Relaxed crystal structures

Mg11CdSb6N18 (P1), relaxed in r2SCAN:
{"group": "P1", "cell": {"a": 8.021, "b": 8.005, "c": 8.016, "alpha": 79.73, "beta": 79.91, "gamma": 79.66}, "sites": [["Cd", "1a", 0.1212, 0.1071, 0.7745], ["Mg", "1a", 0.449, 0.4408, 0.1079], ["Mg", "1a", 0.7823, 0.7747, 0.4427], ["Mg", "1a", 0.7776, 0.1082, 0.116], ["Mg", "1a", 0.1093, 0.444, 0.4498], ["Mg", "1a", 0.4446, 0.7745, 0.7829], ["Mg", "1a", 0.395, 0.0589, 0.0533], ["Mg", "1a", 0.7243, 0.3921, 0.3838], ["Mg", "1a", 0.0564, 0.723, 0.7171], ["Mg", "1a", 0.0497, 0.0582, 0.3888], ["Mg", "1a", 0.3865, 0.3968, 0.7247], ["Mg", "1a", 0.7171, 0.725, 0.0575], ["Sb", "1a", 0.0566, 0.3835, 0.0602], ["Sb", "1a", 0.39, 0.7147, 0.3895], ["Sb", "1a", 0.7206, 0.0479, 0.723], ["Sb", "1a", 0.4431, 0.1155, 0.4362], ["Sb", "1a", 0.7723, 0.4492, 0.7735], ["Sb", "1a", 0.1065, 0.7794, 0.1096], ["N", "1a", 0.1748, 0.5232, 0.1806], ["N", "1a", 0.5086, 0.857, 0.5088], ["N", "1a", 0.8295, 0.1919, 0.8466], ["N", "1a", 0.2411, 0.8935, 0.2401], ["N", "1a", 0.5725, 0.2273, 0.5739], ["N", "1a", 0.9077, 0.5586, 0.9078], ["N", "1a", 0.2437, 0.2561, 0.9208], ["N", "1a", 0.5652, 0.5797, 0.2445], ["N", "1a", 0.8975, 0.9135, 0.5782], ["N", "1a", 0.9106, 0.2466, 0.2312], ["N", "1a", 0.245, 0.5803, 0.5647], ["N", "1a", 0.5773, 0.9124, 0.8987], ["N", "1a", 0.5203, 0.1801, 0.1931], ["N", "1a", 0.8486, 0.5131, 0.5284], ["N", "1a", 0.1862, 0.8281, 0.8646], ["N", "1a", 0.1974, 0.1853, 0.4968], ["N", "1a", 0.5289, 0.5165, 0.8484], ["N", "1a", 0.8613, 0.8465, 0.182]]}

PbMg15Sb8N24 (P1), relaxed in r2SCANh:
{"group": "P1", "cell": {"a": 8.01, "b": 10.324, "c": 8.006, "alpha": 89.82, "beta": 95.57, "gamma": 90}, "sites": [["Pb", "1a", 0.0818, 0.1701, 0.9232], ["Mg", "1a", 0.0814, 0.8288, 0.9198], ["Mg", "1a", 0.5729, 0.1678, 0.4118], ["Mg", "1a", 0.5827, 0.8238, 0.4206], ["Mg", "1a", 0.1755, 0.1688, 0.3463], ["Mg", "1a", 0.1694, 0.8282, 0.3311], ["Mg", "1a", 0.6543, 0.1687, 0.8253], ["Mg", "1a", 0.6697, 0.8286, 0.8311], ["Mg", "1a", 0.3336, 0.334, 0.6684], ["Mg", "1a", 0.3311, 0.6701, 0.669], ["Mg", "1a", 0.8293, 0.3327, 0.1739], ["Mg", "1a", 0.8313, 0.6704, 0.1687], ["Mg", "1a", 0.4332, 0.3326, 0.0899], ["Mg", "1a", 0.4183, 0.6706, 0.0801], ["Mg", "1a", 0.9107, 0.3316, 0.5718], ["Mg", "1a", 0.9219, 0.6707, 0.5826], ["Sb", "1a", 0.4177, -0.0047, 0.0931], ["Sb", "1a", 0.9049, 0.995, 0.5778], ["Sb", "1a", 0.3361, 0.992, 0.6587], ["Sb", "1a", 0.8306, 0.997, 0.1621], ["Sb", "1a", 0.6598, 0.5015, 0.8353], ["Sb", "1a", 0.1599, 0.499, 0.3337], ["Sb", "1a", 0.5849, 0.5039, 0.4123], ["Sb", "1a", 0.0848, 0.5064, 0.9089], ["N", "1a", 0.6152, -0.0116, 0.2711], ["N", "1a", 0.1095, 0.9752, 0.7422], ["N", "1a", 0.0129, -0.0006, 0.3573], ["N", "1a", 0.5087, -0.0046, 0.8637], ["N", "1a", 0.8621, 0.5004, 0.0123], ["N", "1a", 0.3608, 0.5015, 0.511], ["N", "1a", 0.2629, 0.4987, 0.1099], ["N", "1a", 0.7616, 0.5031, 0.6127], ["N", "1a", 0.3229, 0.1612, 0.1496], ["N", "1a", 0.2811, 0.8403, 0.1079], ["N", "1a", 0.7829, 0.1569, 0.6071], ["N", "1a", 0.7795, 0.8364, 0.6066], ["N", "1a", 0.3605, 0.1584, 0.5478], ["N", "1a", 0.3612, 0.836, 0.528], ["N", "1a", 0.8182, 0.1621, 0.0435], ["N", "1a", 0.8581, 0.8406, 0.0315], ["N", "1a", 0.5306, 0.3435, 0.8581], ["N", "1a", 0.5325, 0.6602, 0.8579], ["N", "1a", 0.0356, 0.3379, 0.3537], ["N", "1a", 0.0324, 0.6581, 0.3568], ["N", "1a", 0.6146, 0.3442, 0.293], ["N", "1a", 0.6074, 0.6595, 0.2789], ["N", "1a", 0.1048, 0.3592, 0.7619], ["N", "1a", 0.1091, 0.6647, 0.7839]]}
